Relaxed surfaces of GeSi7 (P-43m)

Miller indices refer to the conventional cell with roughly a = 5.5 Å. A slab's termination, or an adsorbate's site, needn't be the most stable one. Unless it was free, the lattice is the bulk crystal's, which may come from another functional.

A (110) slab (3 Ge and 21 Si atoms), relaxed in r2SCAN+rVV10 with the first 8 atoms held:
24
Lattice="5.4588 0 0 0 7.7199 0 0 0 23.5686" pbc="T T F"
Si 0 0 10.81
Si 4.081 1.911 10.81
Ge 0 3.86 10.81
Si 4.081 5.809 10.81
Si 1.378 0 12.721
Si 2.729 1.93 12.74
Si 2.729 5.79 12.74
Si 1.378 3.86 12.759
Si 3.932 1.967 6.753
Si 3.932 5.753 6.753
Ge 5.076 0 7.439
Si 5.064 3.86 7.5
Si 2.782 1.926 8.834
Si 2.782 5.794 8.834
Si 1.439 0 8.925
Si 1.452 3.86 8.878
Si 5.388 3.86 14.636
Ge 5.396 0 14.661
Si 4.025 1.953 14.719
Si 4.025 5.767 14.719
Si 1.797 0 16.089
Si 1.746 3.86 16.06
Si 2.867 1.948 16.789
Si 2.867 5.772 16.789

A (110) slab (3 Ge and 21 Si atoms), relaxed in r2SCAN+rVV10:
24
Lattice="5.4588 0 0 0 7.7199 0 0 0 25.4799" pbc="T T F"
Si 2.386 1.953 7.126
Si 2.151 7.488 7.826
Ge 0.018 3.819 8.594
Si 4.05 1.881 8.821
Si 3.934 5.91 8.807
Si 0.036 7.679 8.907
Si 1.273 3.904 10.73
Si 2.691 1.988 10.787
Si 2.684 5.796 10.827
Si 1.355 0.035 10.861
Ge 5.353 0.051 12.74
Si 4.006 2.033 12.74
Si 0 3.879 12.74
Si 4.058 5.762 12.74
Si 1.355 0.035 14.619
Si 2.691 1.988 14.692
Si 1.273 3.904 14.75
Si 2.684 5.796 14.653
Si 0.036 7.679 16.573
Si 4.05 1.881 16.659
Si 3.934 5.91 16.673
Ge 0.018 3.819 16.886
Si 2.151 7.488 17.654
Si 2.386 1.953 18.354

A (110) slab (3 Ge and 21 Si atoms), relaxed in r2SCAN+rVV10:
24
Lattice="5.4588 0 0 0 7.7199 0 0 0 25.4799" pbc="T T F"
Si 2.35 1.904 7.186
Si 2.153 7.419 7.798
Ge 5.443 3.857 8.647
Si 4.068 1.879 8.804
Si 3.935 5.928 8.827
Si 0.059 7.681 8.896
Si 1.285 3.914 10.739
Si 2.699 1.994 10.778
Si 2.684 5.811 10.84
Si 1.355 0.047 10.859
Ge 5.357 0.064 12.74
Si 4.006 2.041 12.74
Si 5.458 3.884 12.74
Si 4.067 5.775 12.74
Si 1.355 0.047 14.621
Si 2.684 5.811 14.64
Si 2.699 1.994 14.702
Si 1.285 3.914 14.741
Si 0.059 7.681 16.583
Si 4.068 1.879 16.676
Si 3.935 5.928 16.653
Ge 5.443 3.857 16.833
Si 2.153 7.419 17.682
Si 2.35 1.904 18.294

A (110) slab (5 Ge and 35 Si atoms), relaxed in r2SCAN+rVV10 with the first 16 atoms held:
40
Lattice="5.4588 0 0 0 7.7199 0 0 0 31.2885" pbc="T T F"
Si 1.378 0 12.721
Si 2.729 1.93 12.74
Si 2.729 5.79 12.74
Si 1.378 3.86 12.759
Ge 0 0 14.67
Si 4.081 1.949 14.67
Si 0 3.86 14.67
Si 4.081 5.771 14.67
Si 1.378 0 16.619
Si 2.729 1.93 16.6
Si 1.378 3.86 16.581
Si 2.729 5.79 16.6
Si 0 0 18.53
Si 4.081 1.911 18.53
Ge 0 3.86 18.53
Si 4.081 5.809 18.53
Si 3.906 1.968 6.749
Si 3.906 5.752 6.749
Ge 5.06 0 7.421
Si 5.05 3.86 7.483
Si 2.757 1.924 8.83
Si 2.757 5.796 8.83
Si 1.414 0 8.915
Si 1.432 3.86 8.868
Si 5.448 0 10.817
Si 4.065 1.908 10.796
Ge 5.443 3.86 10.808
Si 4.065 5.812 10.796
Si 1.385 0 20.439
Si 2.743 1.926 20.472
Si 1.393 3.86 20.478
Si 2.743 5.794 20.472
Ge 5.419 0 22.393
Si 4.05 1.951 22.441
Si 5.409 3.86 22.366
Si 4.05 5.769 22.441
Si 1.811 0 23.829
Si 1.758 3.86 23.799
Si 2.893 1.949 24.512
Si 2.893 5.771 24.512
